Relaxed structures from a DFT study of the fcc Ir(111) / about 20 Å of melt-quenched TaN / fcc Ir(111) junction

They can include metastable forms and reference structures, such as a clean host or a free molecule. Learned potentials proposed many of the starting structures, and made any amorphous part.

The stack (Ir120N64Ta64), relaxed in r2SCAN under constraints:
248
Lattice="9.4182 0 0 -4.7091 8.1564 0 0 0 54" pbc="T T F"
Ir 3.139 0 6.5
Ir 7.849 0 6.5
Ir 0.785 1.359 6.5
Ir 5.494 1.359 6.5
Ir -1.57 2.719 6.5
Ir 3.139 2.719 6.5
Ir 0.785 4.078 6.5
Ir 5.494 4.078 6.5
Ir -1.57 5.438 6.5
Ir 3.139 5.438 6.5
Ir -3.924 6.797 6.5
Ir 0.785 6.797 6.5
Ir 1.57 0 8.72
Ir 6.279 0 8.72
Ir -0.785 1.359 8.72
Ir 3.924 1.359 8.72
Ir 1.57 2.719 8.72
Ir 6.279 2.719 8.72
Ir -0.785 4.078 8.72
Ir 3.924 4.078 8.72
Ir -3.139 5.438 8.72
Ir 1.57 5.438 8.72
Ir -0.785 6.797 8.72
Ir 3.924 6.797 8.72
Ir 0.001 0 10.924
Ir 4.709 0.001 10.909
Ir 2.347 1.375 10.921
Ir 7.07 1.357 10.905
Ir 0.005 2.723 10.918
Ir 4.705 2.724 10.909
Ir -2.352 4.083 10.913
Ir 2.354 4.08 10.909
Ir 0.008 5.434 10.92
Ir 4.705 5.442 10.917
Ir -2.352 6.801 10.917
Ir 2.353 6.789 10.929
Ir 3.128 0.002 13.115
Ir 7.854 0.004 13.149
Ir 5.51 1.337 13.089
Ir 3.147 2.718 13.145
Ir 7.858 2.699 13.116
Ir 0.818 4.053 13.14
Ir 5.493 4.075 13.123
Ir -1.555 5.455 13.122
Ir -3.91 6.795 13.146
Ir 0.786 6.8 13.145
Ir 0.761 1.345 13.17
Ir 3.141 5.44 13.159
Ir 3.929 1.337 15.3
Ir 6.255 2.704 15.295
Ir -0.743 4.109 15.266
Ir 3.889 4.08 15.348
Ir 6.312 5.339 15.326
Ir -0.778 6.837 15.403
Ir 3.909 6.806 15.377
Ir 1.568 0.029 15.476
Ir 1.607 2.68 15.495
Ir 1.591 8.128 15.472
Ir 8.593 1.407 15.611
Ir 1.569 5.444 15.563
N -2.766 5.081 17.422
Ta -1.825 3.271 17.549
Ta 5.488 6.699 17.458
Ta 5.486 1.436 17.564
Ta -0.562 5.747 17.64
Ta 2.187 4.147 17.685
Ta 2.909 0.786 17.791
Ta 2.682 7.16 17.814
Ta 0.319 1.564 17.894
N 3.73 2.668 18.191
N 0.204 3.673 18.287
N 3.719 5.46 18.37
Ta 5.156 4.023 18.64
N 4.469 7.949 18.756
N 1.257 5.989 18.857
N -1.713 7.114 18.883
N 6.449 0.379 19.024
N 1.762 1.455 19.533
N 6.981 3.836 19.64
Ta 0.129 7.524 19.896
Ta -0.506 3.793 20.227
Ta -3.362 7.588 20.238
Ta 3.696 2.139 20.264
Ta 2.681 5.281 20.344
Ta 6.742 1.863 20.366
N 4.572 6.139 20.902
Ta 6.136 4.791 21.313
N 5.065 0.979 21.363
N -0.928 2.08 21.371
Ta 1.184 2.001 21.51
N 1.227 4.226 21.467
N -2.145 6.495 21.729
Ta -0.145 5.716 22.185
N 3.031 2.348 22.271
Ta 3.231 0.172 22.553
Ta 3.834 6.122 22.794
Ta 1.496 8.116 22.825
Ta 4.87 2.64 23.076
N 5.312 4.773 23.221
Ta -1.532 2.89 23.28
N 1.739 6.173 23.526
Ta 0.105 0.338 23.638
N 0.601 2.383 23.638
Ta 2.037 4.001 23.551
N -0.928 4.825 23.867
Ta -2.562 5.99 23.864
N 4.78 0.745 24.011
N 7.635 0.933 24.096
N -2.556 8.036 24.249
N 3.53 3.046 24.664
N 6.276 3.039 24.757
N 4.332 6.74 24.872
Ta 4.7 4.622 25.25
N 1.212 4.38 25.482
Ta 2.266 6.15 25.601
Ta 3.507 1.166 25.708
Ta 0.872 2.317 25.765
Ta 6.973 1.575 25.919
Ta -0.914 4.627 25.929
N -2.838 5.551 25.912
Ta -3.615 7.663 26.114
N -0.884 2.626 26.796
N -1.687 7.72 26.92
N 5.142 1.299 26.959
N 3.514 5.046 27.025
N 2.322 7.774 27.006
N 2.646 2.549 27.115
Ta 0.213 7.155 27.334
Ta 1.567 4.26 27.679
N -0.421 5.098 27.919
Ta 4.554 3.01 28.015
Ta -2.448 6.06 28.014
N 5.104 7.212 28.098
Ta -0.089 1.132 28.23
Ta -1.657 3.371 28.598
N 5.969 4.413 28.577
Ta 3.138 6.357 28.583
Ta 6.335 0.796 28.781
N 1.555 1.132 29.433
N -0.007 7.848 29.419
N 8.045 0.103 29.688
N 1.613 4.752 29.762
Ta -0.18 5.853 29.874
N 4.1 3.061 30.019
Ta 3.451 1.175 30.07
N 4.227 5.693 30.149
N -2.299 6.506 30.167
Ta -4.135 7.457 30.348
Ta 0.699 2.749 30.536
N -1.154 3.938 30.551
Ta 6.046 4.699 30.73
Ta 7.681 1.771 31.164
Ta 3.045 4.334 31.168
N 0.303 0.872 31.739
N -0.008 6.141 31.927
N 3.539 0.619 32.054
N 5.605 6.269 32.218
N 6.438 3.3 32.337
N 1.047 3.544 32.423
Ta -1.905 6.896 32.566
N 7.022 0.449 32.651
N 3.545 3.139 32.83
Ta -0.887 4.243 32.809
N 3.086 5.83 32.864
Ta 1.958 1.653 32.983
Ta 5.113 1.673 33.014
Ta 4.264 7.693 33.151
Ta 1.223 6.87 33.301
Ta 4.969 4.535 33.4
Ta 2.09 4.314 34.001
N -3.248 8.123 34.126
N -1.194 6.025 34.156
N 5.433 0.321 34.534
Ta 7.331 1.569 34.596
N 5.364 2.831 34.771
N -1.249 3.439 34.827
N 1.989 2.426 34.948
N 5.528 5.611 35.032
N 3.579 7.909 35.116
N 1.674 5.888 35.22
Ta 0.395 1.348 35.787
Ta -0.243 5.02 35.802
Ta -2.576 6.978 35.798
Ta 3.642 2.728 36.041
Ta 3.798 5.992 36.011
Ta 6.427 4.027 36.076
Ta 1.31 7.606 36.21
N -0.701 7.038 36.363
Ir 7.825 1.643 37.671
Ir 0.849 0.281 38.023
Ir 0.771 3.016 38.017
Ir 3.165 4.376 38.051
Ir 5.574 5.757 38.106
Ir 3.188 1.642 38.235
Ir -1.486 4.35 38.205
Ir 5.548 2.995 38.271
Ir 0.837 5.671 38.311
Ir -1.455 7.125 38.295
Ir 3.16 7.131 38.275
Ir 5.522 0.379 38.444
Ir 8.709 0.303 40.433
Ir 1.597 1.654 40.422
Ir -0.731 2.983 40.396
Ir 1.65 4.357 40.447
Ir 3.984 5.73 40.445
Ir 3.947 0.291 40.543
Ir 6.364 1.682 40.519
Ir 3.968 3.009 40.488
Ir 6.319 4.379 40.457
Ir -0.73 5.72 40.484
Ir -3.082 7.079 40.451
Ir 1.626 7.09 40.511
Ir 2.384 0.297 42.692
Ir 7.13 0.295 42.698
Ir 0.053 1.658 42.685
Ir 4.762 1.66 42.7
Ir 2.392 3.013 42.683
Ir 7.133 3.015 42.682
Ir 0.053 4.36 42.676
Ir 4.759 4.369 42.684
Ir -2.298 5.721 42.682
Ir 2.412 5.73 42.686
Ir 0.054 7.086 42.708
Ir 4.759 7.095 42.68
Ir 0.839 0.293 44.884
Ir 5.548 0.293 44.884
Ir 3.193 1.652 44.884
Ir 7.903 1.652 44.884
Ir 0.839 3.012 44.884
Ir 5.548 3.012 44.884
Ir -1.516 4.371 44.884
Ir 3.193 4.371 44.884
Ir 0.839 5.73 44.884
Ir 5.548 5.73 44.884
Ir -1.516 7.09 44.884
Ir 3.193 7.09 44.884
Ir 3.978 0.293 47.104
Ir 8.687 0.293 47.104
Ir 1.624 1.652 47.104
Ir 6.333 1.652 47.104
Ir -0.731 3.012 47.104
Ir 3.978 3.012 47.104
Ir 1.624 4.371 47.104
Ir 6.333 4.371 47.104
Ir -0.731 5.73 47.104
Ir 3.978 5.73 47.104
Ir -3.085 7.09 47.104
Ir 1.624 7.09 47.104

The stack (Ir120N64Ta64), relaxed in r2SCAN under constraints:
248
Lattice="9.4182 0 0 -4.7091 8.1564 0 0 0 54" pbc="T T F"
Ir 3.139 0 6.5
Ir 7.849 0 6.5
Ir 0.785 1.359 6.5
Ir 5.494 1.359 6.5
Ir -1.57 2.719 6.5
Ir 3.139 2.719 6.5
Ir 0.785 4.078 6.5
Ir 5.494 4.078 6.5
Ir -1.57 5.438 6.5
Ir 3.139 5.438 6.5
Ir -3.924 6.797 6.5
Ir 0.785 6.797 6.5
Ir 1.57 0 8.72
Ir 6.279 0 8.72
Ir -0.785 1.359 8.72
Ir 3.924 1.359 8.72
Ir 1.57 2.719 8.72
Ir 6.279 2.719 8.72
Ir -0.785 4.078 8.72
Ir 3.924 4.078 8.72
Ir -3.139 5.438 8.72
Ir 1.57 5.438 8.72
Ir -0.785 6.797 8.72
Ir 3.924 6.797 8.72
Ir 7.064 1.347 10.917
Ir 2.352 1.359 10.908
Ir 0.008 2.71 10.912
Ir 4.712 2.722 10.912
Ir -2.351 4.075 10.918
Ir 2.348 4.089 10.911
Ir 0.003 5.438 10.922
Ir 4.708 5.441 10.914
Ir -2.339 6.797 10.915
Ir 2.348 6.801 10.921
Ir 0.002 8.149 10.915
Ir 4.712 8.149 10.925
Ir 3.131 0.007 13.149
Ir 5.496 1.35 13.113
Ir -1.558 2.706 13.112
Ir 3.125 2.716 13.099
Ir 0.782 4.072 13.134
Ir 5.506 4.082 13.131
Ir -1.568 5.431 13.146
Ir 3.146 5.462 13.121
Ir -3.905 6.793 13.123
Ir 7.853 0.001 13.168
Ir 0.792 1.333 13.153
Ir 0.787 6.794 13.154
Ir 3.94 1.376 15.277
Ir -0.785 4.09 15.335
Ir 3.845 4.069 15.284
Ir 3.932 6.799 15.336
Ir -0.773 1.395 15.436
Ir 6.339 2.642 15.372
Ir 1.556 2.718 15.413
Ir -3.138 5.536 15.39
Ir -0.745 6.843 15.399
Ir 1.584 5.418 15.537
Ir 6.286 0.019 15.601
Ir -3.148 8.153 15.597
Ta 5.386 3.823 17.329
Ta -0.625 5.384 17.59
Ta 2.525 6.707 17.645
Ta 4.177 0.368 17.691
Ta 2.455 3.8 17.705
Ta 0.795 1.398 17.773
Ta 7.175 1.39 17.794
N 2.866 1.841 18.145
N -2.53 4.822 18.098
Ta -3.684 6.692 18.334
N 4.037 5.171 18.402
N 3.976 8.067 18.395
N -1.475 6.987 18.504
N 1.27 5.354 18.681
N 1.266 8.062 18.783
N 5.613 2.534 18.862
N -0.855 2.462 18.957
N 1.364 0.172 19.657
Ta 0.425 3.855 19.833
Ta 7.062 3.832 19.883
Ta 2.565 1.854 20.202
Ta 8.906 0.823 20.337
Ta 4.226 4.306 20.336
N 6.037 5.684 20.324
Ta 5.462 1.178 20.443
Ta 1.689 6.584 20.379
Ta -1.716 7.167 20.566
N 3.362 6.014 21.202
N 7.167 0.347 21.34
N 5.734 3.166 21.408
N 0.164 7.401 21.425
N -0.905 3.668 21.507
N 2.822 3.319 21.705
Ta 5.225 6.502 22.086
Ta 0.818 2.619 22.273
N 0.3 0.475 22.407
Ta -0.165 5.528 22.5
N -2.021 6.477 22.582
Ta 4.33 2.419 22.808
Ta 7.123 3.245 22.94
Ta 2.818 4.922 22.932
Ta 6.232 0.092 23.15
Ta 2.283 0.314 23.24
N 1.343 6.291 23.703
N 4.344 0.652 23.841
N 4.449 5.798 23.986
N 7.256 1.627 24.108
N 1.614 2.114 24.1
N -1.301 4.467 24.335
Ta -2.869 5.827 24.42
Ta -0.246 0.857 24.554
Ta 0.606 3.784 24.865
N -3.022 7.779 24.995
N 2.466 4.493 25.123
Ta 4.486 3.993 25.246
Ta 2.749 6.571 25.327
Ta 4.555 1.084 25.792
Ta 7.302 2.947 25.817
N 1.396 7.965 25.975
N -0.068 2.243 26.064
N 4.202 7.748 26.196
N 6.135 4.777 26.447
N 0.202 4.979 26.788
N 3.683 2.668 26.943
Ta 1.387 0.196 27.014
N -1.233 7.932 27.092
Ta 2.281 4.259 27.207
Ta -1.698 5.741 27.489
Ta 4.709 6.07 27.534
Ta 7.548 0.444 27.551
N 2.617 6.25 27.586
N 7.354 2.422 27.849
Ta 0.634 7.064 27.806
Ta -0.069 3.054 28.047
Ta 5.457 3.202 27.971
N 1.514 1.606 28.559
N -3.126 6.976 28.664
Ta 3.673 1.248 28.782
N 1.267 4.281 29.131
N -1.647 4.597 29.184
N 4.712 4.69 29.164
Ta 0.179 0.177 29.732
Ta 2.844 5.642 29.737
N -0.473 7.631 29.708
N 5.406 2.078 29.8
Ta 7.655 2.454 30.103
Ta -0.03 5.619 30.163
Ta 6.216 0.111 30.301
Ta -3.15 5.686 30.343
Ta 1.57 2.62 30.422
Ta 4.623 3.56 31.016
Ta 3.065 0.088 31.41
N 8.022 0.662 31.368
N 2.736 4.144 31.384
N 1.615 6.456 31.373
N -3.662 7.47 31.51
N 6.746 3.455 31.688
N -1.348 6.016 31.775
Ta 3.699 6.799 31.962
N 5.003 0.477 32.2
N 2.083 1.657 32.251
Ta 0.094 1.187 32.725
Ta -0.875 3.871 32.733
Ta 5.994 2.009 33.048
N 4.458 3.139 33.031
Ta 2.389 3.423 33.249
Ta -2.936 6.225 33.239
Ta 0.345 6.727 33.171
N 0.822 4.829 33.543
N 4.562 6.092 33.593
N 7.975 2.146 33.865
N -2.036 4.724 34.204
N -1.344 7.233 34.323
N 1.361 7.317 34.804
N -0.002 0.269 34.884
N 2.939 1.8 34.923
N 3.059 4.632 34.938
N 5.765 1.882 35.108
Ta 4.339 0.363 35.621
Ta 7.464 0.545 35.571
Ta 4.48 6.247 35.626
Ta 7.479 3.327 35.672
Ta 1.375 5.227 35.706
Ta 1.175 1.629 35.803
Ta 4.197 3.25 35.812
N 0.391 3.463 35.84
Ta -2.184 6.099 35.895
N 5.768 4.499 36.036
Ir 3.356 7.584 37.833
Ir 0.943 3.527 37.919
Ir -1.364 7.608 37.863
Ir 5.725 0.741 38.031
Ir 3.373 2.13 37.973
Ir 8.032 2.102 37.973
Ir 5.721 3.596 37.982
Ir -1.361 4.868 38.049
Ir 3.339 4.912 37.95
Ir 0.989 6.264 38.07
Ir 5.714 6.313 38.113
Ir 0.989 0.782 38.157
Ir 6.472 2.174 40.217
Ir 4.116 3.508 40.242
Ir 1.764 4.876 40.241
Ir 4.144 0.794 40.28
Ir 8.828 0.775 40.283
Ir 1.777 2.173 40.266
Ir -0.575 3.487 40.265
Ir 6.492 4.89 40.295
Ir -0.581 6.242 40.271
Ir 4.112 6.217 40.293
Ir -2.923 7.598 40.308
Ir 1.785 7.596 40.281
Ir 2.566 0.8 42.488
Ir 7.267 0.8 42.497
Ir 0.203 2.148 42.497
Ir 4.925 2.156 42.48
Ir 2.563 3.514 42.474
Ir 7.279 3.509 42.479
Ir 0.206 4.871 42.485
Ir 4.92 4.863 42.482
Ir -2.143 6.225 42.506
Ir 2.559 6.231 42.49
Ir 0.211 7.59 42.492
Ir 4.915 7.586 42.495
Ir 0.995 0.794 44.684
Ir 5.704 0.794 44.684
Ir 3.349 2.154 44.684
Ir 8.059 2.154 44.684
Ir 0.995 3.513 44.684
Ir 5.704 3.513 44.684
Ir -1.36 4.872 44.684
Ir 3.349 4.872 44.684
Ir 0.995 6.232 44.684
Ir 5.704 6.232 44.684
Ir -1.36 7.591 44.684
Ir 3.349 7.591 44.684
Ir 4.134 0.794 46.904
Ir 8.843 0.794 46.904
Ir 1.78 2.154 46.904
Ir 6.489 2.154 46.904
Ir -0.575 3.513 46.904
Ir 4.134 3.513 46.904
Ir 1.78 4.872 46.904
Ir 6.489 4.872 46.904
Ir -0.575 6.232 46.904
Ir 4.134 6.232 46.904
Ir -2.929 7.591 46.904
Ir 1.78 7.591 46.904

The stack (Ir120N64Ta64), relaxed in r2SCAN under constraints:
248
Lattice="9.4182 0 0 -4.7091 8.1564 0 0 0 54" pbc="T T F"
Ir 3.139 0 6.5
Ir 7.849 0 6.5
Ir 0.785 1.359 6.5
Ir 5.494 1.359 6.5
Ir -1.57 2.719 6.5
Ir 3.139 2.719 6.5
Ir 0.785 4.078 6.5
Ir 5.494 4.078 6.5
Ir -1.57 5.438 6.5
Ir 3.139 5.438 6.5
Ir -3.924 6.797 6.5
Ir 0.785 6.797 6.5
Ir 1.57 0 8.72
Ir 6.279 0 8.72
Ir -0.785 1.359 8.72
Ir 3.924 1.359 8.72
Ir 1.57 2.719 8.72
Ir 6.279 2.719 8.72
Ir -0.785 4.078 8.72
Ir 3.924 4.078 8.72
Ir -3.139 5.438 8.72
Ir 1.57 5.438 8.72
Ir -0.785 6.797 8.72
Ir 3.924 6.797 8.72
Ir 4.707 0.006 10.917
Ir 2.364 1.362 10.918
Ir 7.058 1.366 10.919
Ir 0.014 2.72 10.909
Ir 4.707 2.72 10.913
Ir 2.37 4.076 10.919
Ir 7.058 4.073 10.913
Ir -0.007 5.443 10.902
Ir 4.707 5.426 10.919
Ir -2.356 6.803 10.908
Ir 2.361 6.802 10.924
Ir 4.71 8.148 10.927
Ir 7.844 0.019 13.142
Ir 0.802 1.355 13.12
Ir -1.54 2.709 13.128
Ir 0.808 4.102 13.103
Ir 5.487 4.052 13.141
Ir -1.568 5.443 13.106
Ir 0.782 6.797 13.107
Ir 5.49 6.796 13.123
Ir 3.148 0.015 13.15
Ir 5.49 1.356 13.16
Ir 3.155 2.703 13.161
Ir 3.135 5.45 13.161
Ir 6.286 2.708 15.346
Ir 1.62 2.763 15.325
Ir -0.773 4.074 15.285
Ir 6.24 5.474 15.307
Ir -0.831 6.76 15.38
Ir 3.925 6.811 15.363
Ir -3.102 8.091 15.404
Ir 1.477 8.112 15.388
Ir -0.724 1.406 15.473
Ir 1.562 5.425 15.478
Ir 3.924 4.044 15.579
Ir 3.924 1.328 15.87
Ta 7.532 0.289 17.492
Ta 1.487 1.417 17.496
Ta 4.469 5.721 17.647
Ta 5.157 2.873 17.699
Ta -1.239 3.689 17.663
Ta 0.376 6.635 17.699
Ta 1.977 4.216 17.789
Ta -2.425 6.706 17.757
N 6.383 4.687 18.126
N 7.261 2.068 18.369
N 0.464 2.962 18.639
N 2.92 2.393 18.658
N 3.789 7.219 18.755
N 1.283 8.075 18.971
N 1.473 0.074 19.116
N -1.015 6.923 19.277
Ta 4.103 0.824 19.396
N 5.216 2.677 19.807
Ta 2.226 6.336 19.923
Ta 5.887 4.634 20.112
Ta 6.931 1.427 20.259
Ta 1.29 1.609 20.408
Ta 3.348 3.459 20.377
Ta 0.365 4.105 20.501
N -1.597 4.468 20.464
Ta 4.88 7.175 20.511
N -0.573 2.154 20.943
N 3.844 5.333 20.93
N 3.343 1.521 21.247
Ta -1.014 6.432 21.201
N 2.979 7.915 21.249
N -3.05 6.043 21.654
N 6.55 2.314 22.05
N 0.877 0.341 22.065
N 1.742 3.283 22.071
Ta 2.22 5.216 22.475
Ta -2.061 4.123 22.648
N -0.121 5.034 22.61
Ta 8.371 1.143 22.741
N -0.859 7.649 22.825
Ta 5.034 1.174 22.891
Ta 2.335 1.403 23.158
Ta -3.763 6.885 23.488
N 3.906 5.666 23.628
N 6.343 0.155 24.057
N -1.408 2.743 24.108
N 6.448 5.112 24.117
Ta 0.526 3.525 24.19
Ta 0.19 6.576 24.23
N 9.039 0.106 24.309
N 5.065 2.527 24.503
N 2.473 2.841 24.738
N 2.09 0.02 24.851
Ta 2.896 6.926 24.888
Ta 4.656 4.403 25.261
Ta 6.724 1.825 25.428
N -0.388 4.938 25.352
Ta 3.758 1.26 25.708
Ta -2.222 6.139 25.822
N 5.09 6.438 26.015
N 0.355 2.417 26.096
N -0.385 7.361 26.133
N 2.914 5.179 26.185
Ta 0.555 0.443 26.265
N 7.762 0.165 26.516
N 6.426 4.089 26.495
Ta 2.044 3.442 26.787
Ta -0.996 3.679 26.856
N 5.351 1.549 27.151
N 2.392 1.335 27.309
Ta 3.661 6.49 27.622
Ta -0.142 6.344 27.895
N -2.286 6.501 27.859
N 0.812 4.463 28.123
Ta 6.96 1.081 28.165
Ta 4.202 2.75 28.442
N -4.541 8.11 28.432
N 1.885 6.952 28.569
Ta 6.542 4.679 28.67
N -1.671 2.957 28.8
Ta 2.259 0.037 28.851
N 4.47 4.93 28.908
N -0.585 7.326 29.613
N 3.408 1.524 29.73
Ta 2.461 5.027 29.677
Ta -0.068 3.805 29.877
N 7.152 0.85 30.19
Ta 9.083 0.057 30.444
N 0.298 2.016 30.679
Ta 1.122 7.535 30.819
Ta 6.816 2.748 30.934
N 0.711 5.444 30.901
N -3.24 7.303 30.874
Ta 2.289 2.345 31.033
Ta -1.517 6.053 30.974
N 3.295 6.538 31.026
Ta 5.026 5.283 31.073
N 3.449 3.908 31.237
N -1.141 4.018 31.891
N 5.402 1.25 32.025
N 8.802 0.331 32.634
Ta 4.527 3.011 32.734
Ta -0.174 2.314 32.783
N 1.494 7.09 32.882
Ta 0.211 5.331 33.028
Ta -3.314 7.826 32.986
N -1.737 6.309 33.1
N 4.958 4.96 33.325
Ta 3.54 6.564 33.275
Ta 6.906 1.01 33.406
Ta -0.397 8.047 33.366
Ta 6.926 4.291 33.548
Ta 2.223 2.126 33.82
N 0.953 3.777 34.154
N 2.687 0.295 34.637
N -1.318 2.313 34.636
N 5.15 7.138 34.717
N 5.494 0.792 34.922
N 2.801 5.705 34.966
N -0.107 6.236 35.048
Ta 4.809 5.125 35.59
Ta -2.189 6.67 35.627
Ta -0.258 0.654 35.725
Ta -0.572 4.162 35.708
Ta 1.606 7.149 35.749
Ta 6.387 2.502 35.874
Ta 2.248 3.961 35.901
Ta 3.754 1.385 36.023
Ir 0.905 1.33 37.846
Ir -3.832 6.712 37.771
Ir 3.189 8.099 37.807
Ir 5.545 4.031 37.919
Ir -1.474 2.72 37.962
Ir 0.842 4.061 38.042
Ir -1.478 5.417 37.991
Ir 3.261 5.378 38.02
Ir -1.521 8.045 38.023
Ir 5.56 1.323 38.097
Ir 3.179 2.751 38.114
Ir 0.859 6.77 38.12
Ir -0.72 1.329 40.223
Ir -3.086 5.4 40.23
Ir 3.985 6.803 40.238
Ir -3.1 8.139 40.219
Ir 3.982 1.322 40.314
Ir 1.616 2.683 40.288
Ir 6.348 2.681 40.283
Ir -0.745 4.044 40.305
Ir 4.003 4.066 40.279
Ir 1.63 5.403 40.284
Ir -0.74 6.761 40.289
Ir 1.633 8.123 40.284
Ir 2.408 1.328 42.487
Ir 7.134 1.322 42.479
Ir 0.057 2.681 42.488
Ir 4.769 2.697 42.485
Ir -2.303 4.051 42.483
Ir 2.422 4.053 42.493
Ir 0.06 5.405 42.497
Ir 4.772 5.422 42.482
Ir -2.311 6.766 42.482
Ir 2.421 6.762 42.496
Ir -4.643 8.121 42.485
Ir 0.056 8.121 42.497
Ir 0.847 1.329 44.683
Ir 5.556 1.329 44.683
Ir -1.508 2.688 44.683
Ir 3.201 2.688 44.683
Ir 0.847 4.048 44.683
Ir 5.556 4.048 44.683
Ir -1.508 5.407 44.683
Ir 3.201 5.407 44.683
Ir -3.862 6.767 44.683
Ir 0.847 6.767 44.683
Ir -1.508 8.126 44.683
Ir 3.201 8.126 44.683
Ir -0.723 1.329 46.903
Ir 3.986 1.329 46.903
Ir 1.632 2.688 46.903
Ir 6.341 2.688 46.903
Ir -0.723 4.048 46.903
Ir 3.986 4.048 46.903
Ir -3.078 5.407 46.903
Ir 1.632 5.407 46.903
Ir -0.723 6.767 46.903
Ir 3.986 6.767 46.903
Ir -3.078 8.126 46.903
Ir 1.632 8.126 46.903
